Relaxed structures: Pt(001) on V2O5(001) (shcherbinaite structure)

The metal film is strained to fit the substrate, and the learned potential PET-MAD placed it. DFT then relaxed the substrate's upper half and the film's two nearest planes, with the rest of the film rigid.

The substrate's slab alone (60 O and 24 V atoms), relaxed in r2SCAN+rVV10:
84
Lattice="10.6112 0 0 0 11.5532 0 0 0 27.3815" pbc="T T F"
O 1.769 4.046 5.501
O 5.306 4.046 5.501
O 8.843 4.046 5.501
O 1.769 7.508 5.5
O 5.306 7.508 5.5
O 8.843 7.508 5.5
V 1.769 4.054 7.06
V 5.306 4.054 7.06
V 8.843 4.054 7.06
V 1.769 7.501 7.059
V 5.306 7.501 7.059
V 8.843 7.501 7.059
O 0 3.637 7.532
O 3.537 3.637 7.532
O 7.075 3.637 7.532
O 1.769 5.777 7.499
O 5.306 5.777 7.499
O 8.843 5.777 7.499
O 0 7.918 7.531
O 3.538 7.918 7.531
O 7.075 7.918 7.531
O 0 0.001 7.566
O 3.537 0.001 7.566
O 7.075 0.001 7.566
O 1.769 2.05 7.565
O 5.306 2.05 7.565
O 8.843 2.05 7.565
O 1.769 9.505 7.565
O 5.306 9.505 7.565
O 8.843 9.505 7.565
V 0 1.71 8.079
V 3.537 1.71 8.079
V 7.074 1.71 8.079
V 0 9.844 8.079
V 3.537 9.844 8.079
V 7.074 9.844 8.079
O 0 1.695 9.652
O 3.537 1.695 9.652
O 7.074 1.695 9.652
O 0 9.858 9.652
O 3.537 9.858 9.652
O 7.074 9.858 9.652
O 1.768 4.081 9.777
O 5.306 4.081 9.777
O 8.843 4.081 9.777
O 1.768 7.472 9.777
O 5.306 7.472 9.777
O 8.843 7.472 9.777
V 1.768 4.067 11.35
V 5.306 4.067 11.35
V 8.843 4.067 11.35
V 1.768 7.486 11.35
V 5.306 7.486 11.35
V 8.843 7.486 11.35
O 0 0 11.93
O 3.537 0 11.93
O 7.074 0 11.93
O 1.768 2.141 11.898
O 5.306 2.141 11.898
O 8.843 2.141 11.898
O 0 3.727 11.864
O 3.537 3.727 11.864
O 7.074 3.727 11.864
O 1.768 5.776 11.863
O 5.305 5.776 11.863
O 8.842 5.776 11.863
O 0 7.826 11.864
O 3.537 7.826 11.864
O 7.074 7.826 11.864
O 1.768 9.412 11.897
O 5.306 9.412 11.897
O 8.843 9.412 11.897
V 0 1.723 12.369
V 3.537 1.723 12.369
V 7.074 1.723 12.369
V 0 9.829 12.369
V 3.537 9.829 12.369
V 7.074 9.829 12.369
O -0.001 1.73 13.928
O 3.537 1.73 13.928
O 7.074 1.73 13.928
O 0 9.823 13.928
O 3.537 9.823 13.928
O 7.074 9.823 13.928

The strained film alone (64 Pt atoms), relaxed in r2SCAN+rVV10:
64
Lattice="10.6112 0 0 0 11.5532 0 0 0 27.3815" pbc="T T F"
Pt 0.124 1.668 16.305
Pt 2.777 1.668 16.305
Pt 5.43 1.668 16.305
Pt 8.083 1.668 16.305
Pt 0.124 4.557 16.305
Pt 2.777 4.557 16.305
Pt 5.43 4.557 16.305
Pt 8.083 4.557 16.305
Pt 0.124 7.445 16.305
Pt 2.777 7.445 16.305
Pt 5.43 7.445 16.305
Pt 8.083 7.445 16.305
Pt 0.124 10.333 16.305
Pt 2.777 10.333 16.305
Pt 5.43 10.333 16.305
Pt 8.083 10.333 16.305
Pt 1.452 0.226 18.218
Pt 4.105 0.226 18.218
Pt 6.757 0.226 18.218
Pt 9.41 0.226 18.218
Pt 1.452 3.114 18.218
Pt 4.105 3.114 18.218
Pt 6.757 3.114 18.218
Pt 9.41 3.114 18.218
Pt 1.452 6.002 18.218
Pt 4.105 6.002 18.218
Pt 6.757 6.002 18.218
Pt 9.41 6.002 18.218
Pt 1.452 8.891 18.218
Pt 4.105 8.891 18.218
Pt 6.757 8.891 18.218
Pt 9.41 8.891 18.218
Pt 0.127 1.673 20.15
Pt 2.78 1.673 20.15
Pt 5.432 1.673 20.15
Pt 8.085 1.673 20.15
Pt 0.127 4.561 20.15
Pt 2.78 4.561 20.15
Pt 5.432 4.561 20.15
Pt 8.085 4.561 20.15
Pt 0.127 7.449 20.15
Pt 2.78 7.449 20.15
Pt 5.432 7.449 20.15
Pt 8.085 7.449 20.15
Pt 0.127 10.338 20.15
Pt 2.78 10.338 20.15
Pt 5.432 10.338 20.15
Pt 8.085 10.338 20.15
Pt 1.453 0.229 22.113
Pt 4.106 0.229 22.113
Pt 6.759 0.229 22.113
Pt 9.412 0.229 22.113
Pt 1.453 3.117 22.113
Pt 4.106 3.117 22.113
Pt 6.759 3.117 22.113
Pt 9.412 3.117 22.113
Pt 1.453 6.005 22.113
Pt 4.106 6.005 22.113
Pt 6.759 6.005 22.113
Pt 9.412 6.005 22.113
Pt 1.453 8.893 22.113
Pt 4.106 8.893 22.113
Pt 6.759 8.893 22.113
Pt 9.412 8.893 22.113
